Relaxed surfaces of RuFe3Si4SrCa (P4/nmm)

Miller indices refer to the conventional cell with roughly a = 4.1 Å, c = 20.5 Å. A slab's termination, or an adsorbate's site, needn't be the most stable one. Unless it was free, the lattice is the bulk crystal's, which may come from another functional.

A (001) slab (4 Ca, 12 Fe, 4 Ru, 16 Si and 4 Sr atoms), relaxed in r2SCAN with the first 22 atoms held:
40
Lattice="5.7484 0 0 0.0272 5.7483 0 0 0 36.0612" pbc="T T F"
Ca 1.444 1.437 12.872
Ca 4.332 4.311 12.872
Si 4.318 1.437 14.166
Si 1.458 4.311 14.166
Fe 0 0 15.403
Fe 2.874 0 15.377
Fe 0.014 2.874 15.377
Fe 2.888 2.874 15.403
Si 1.444 1.437 16.614
Si 4.332 4.311 16.614
Ca 4.318 1.437 17.908
Ca 1.458 4.311 17.908
Si 1.444 1.437 19.133
Si 4.332 4.311 19.133
Fe 0 0 20.408
Fe 2.874 0 20.421
Fe 0.014 2.874 20.421
Fe 2.888 2.874 20.408
Si 4.318 1.437 21.695
Si 1.458 4.311 21.695
Sr 1.444 1.437 23.08
Sr 4.332 4.311 23.08
Sr 4.318 1.437 7.855
Si 1.444 1.437 9.159
Si 4.332 4.311 9.159
Fe 0.037 2.897 10.383
Fe 2.865 2.897 10.376
Fe 0.05 5.725 10.376
Fe 2.879 5.726 10.383
Si 4.318 1.437 11.567
Si 1.458 4.311 11.651
Si 4.318 1.437 24.497
Si 1.458 4.311 24.508
Ru 2.88 0.006 25.677
Ru 5.742 0.006 25.687
Ru 2.894 2.868 25.687
Ru 5.756 2.868 25.677
Si 1.444 1.437 26.819
Si 4.332 4.311 26.819
Sr 1.458 4.311 28.167

A (001) slab (2 Ca, 6 Fe, 2 Ru, 8 Si and 2 Sr atoms, net moment 0.6 μB), relaxed in r2SCAN with the first 10 atoms held:
20
Lattice="4.0551 0 0 0 4.0743 0 0 0 34.6757" pbc="T T F"
Si 2.028 0 12.781
Fe 0 0 14.017
Fe 2.028 2.037 13.992
Si 0 2.037 15.229
Ca 2.028 0 16.523
Si 0 2.037 17.747
Fe 0 0 19.023
Fe 2.028 2.037 19.035
Si 2.028 0 20.309
Sr 0 2.037 21.695
Si 0 2.037 7.972
Fe 0 0 9.029
Fe 2.028 2.037 9.043
Si 2.028 0 10.24
Ca 0 2.037 11.532
Si 2.028 0 23.169
Ru 0 0 24.343
Ru 2.028 2.037 24.336
Si 0 2.037 25.52
Sr 2.028 0 26.929
